Relaxed structures from a DFT study of the aqueous oxidation of the Si-C bond of Si(OSiH3)3-CH3 (a cluster model of a low-k organosilicate) by peracetic acid; 3 further explicit waters, multistep oxidation

They can include metastable forms and fragments. Learned potentials proposed many of the starting structures.

The reactants' complex (3 C, 22 H, 9 O and 4 Si atoms, singlet), relaxed in B3LYP-D4 in a continuum of water:
38
pbc="F F F"
Si 2.342 0.12 -0.755
O 0.705 -0.041 -0.985
Si -0.492 0.774 -1.779
O -1.793 0.766 -0.808
Si -3.276 0.258 -0.324
O 0.015 2.313 -1.963
Si -0.095 3.885 -1.485
C -0.83 -0.017 -3.402
O -0.98 -1.686 2.361
O -1.149 -0.286 2.132
C 0 0.418 2.212
C -0.261 1.883 2.055
O 1.088 -0.088 2.404
O -0.361 -2.499 -0.026
O 2.243 -2.598 2.814
O 1.768 -4.092 0.576
H 2.627 1.335 0.04
H 2.81 -1.09 -0.049
H 3.011 0.229 -2.073
H -3.701 1.079 0.832
H -4.241 0.442 -1.437
H -3.239 -1.173 0.053
H 0.01 4.744 -2.687
H 1.015 4.194 -0.553
H -1.392 4.12 -0.808
H -1.633 0.517 -3.935
H 0.073 -0.01 -4.033
H -1.144 -1.063 -3.259
H -0.762 -2.034 1.425
H -0.151 2.353 3.046
H -1.264 2.087 1.665
H 0.507 2.305 1.392
H 0.028 -1.688 -0.41
H 0.409 -3.109 0.105
H 1.727 -1.771 2.693
H 1.86 -3.021 3.598
H 2.005 -3.584 1.393
H 2.519 -3.971 -0.024

The products' complex (3 C, 22 H, 9 O and 4 Si atoms, singlet), relaxed in B3LYP-D4 in a continuum of water:
38
pbc="F F F"
Si -1.253 1.637 2.093
O -1.158 1.264 0.476
Si -0.147 1.454 -0.799
O 1.367 1.276 -0.246
Si 2.923 0.813 -0.53
O -0.337 2.94 -1.415
Si 0.173 4.505 -1.482
C 0.095 -3.119 -2.328
O -0.283 -2.158 -1.338
O -0.44 -1.714 2.032
C 0.777 -1.644 1.862
C 1.744 -1.318 2.961
O 1.352 -1.831 0.689
O -3.6 -0.066 -0.295
O -0.527 0.405 -1.969
O -2.388 -2.517 0.215
H -2.344 0.823 2.669
H -1.568 3.079 2.234
H 0.035 1.345 2.758
H 3.546 0.437 0.757
H 3.66 1.958 -1.117
H 2.957 -0.324 -1.478
H -0.536 5.298 -0.45
H 1.634 4.569 -1.243
H -0.144 5.035 -2.827
H 0.22 -4.115 -1.874
H 1.052 -2.795 -2.76
H -0.663 -3.171 -3.125
H 0.688 -1.986 -0.059
H 1.247 -1.359 3.937
H 2.601 -2.006 2.932
H 2.131 -0.3 2.79
H -2.795 0.459 -0.115
H -3.764 0.053 -1.243
H -0.445 -0.571 -1.778
H -1.142 -2.406 -0.891
H -1.763 -2.254 0.928
H -2.904 -1.697 0.029

An intermediate (3 C, 22 H, 9 O and 4 Si atoms, singlet), relaxed in B3LYP-D4 in a continuum of water:
38
pbc="F F F"
Si 1.697 1.835 -2.096
O 1.179 0.585 -1.166
Si 0.751 0.456 0.437
O -0.848 0.911 0.824
Si -1.343 2.196 1.755
O 1.314 2.057 0.866
Si 2.494 2.863 1.64
C 1.848 -0.491 1.617
O -0.208 -1.161 0.002
O 0.548 -2.053 -0.813
C 0.05 -2.163 -2.044
C 0.884 -3.06 -2.903
O -0.965 -1.59 -2.424
O -1.918 -2.57 1.529
O -2.5 0.015 -1.038
O -4.03 -1.518 0.252
H 1.838 1.315 -3.478
H 3.014 2.354 -1.649
H 0.717 2.949 -2.103
H -2.785 1.953 2.009
H -0.627 2.234 3.049
H -1.204 3.49 1.049
H 2.408 2.676 3.113
H 2.361 4.313 1.345
H 3.848 2.421 1.206
H 1.984 -1.542 1.324
H 1.372 -0.484 2.613
H 2.841 -0.028 1.727
H -4.622 -1.036 0.852
H 1.392 -2.431 -3.652
H 0.225 -3.761 -3.435
H 1.635 -3.605 -2.318
H -1.23 -2.06 1.025
H -1.798 -2.314 2.455
H -3.192 -0.589 -0.534
H -1.891 -0.616 -1.551
H -3.337 -1.944 0.832
H -1.903 0.392 -0.316

A reactant or product on its own (1 C, 12 H, 4 O and 4 Si atoms, singlet), relaxed in B3LYP-D4 in a continuum of water:
21
pbc="F F F"
C -2.039 -2.086 0.802
O -0.681 -1.73 1.078
Si 0.052 -0.384 0.533
O -0.787 0.929 0.98
Si -1.708 2.225 0.551
O 1.518 -0.348 1.21
Si 3.153 -0.297 0.998
O 0.167 -0.427 -1.084
Si 0.552 0.275 -2.524
H -2.269 -3.006 1.355
H -2.183 -2.268 -0.276
H -2.727 -1.289 1.127
H -3.085 2.027 1.058
H -1.12 3.444 1.151
H -1.728 2.349 -0.927
H 3.459 -0.182 -0.449
H 3.746 -1.539 1.543
H 3.686 0.878 1.723
H 1.116 1.626 -2.289
H 1.551 -0.574 -3.213
H -0.674 0.378 -3.347
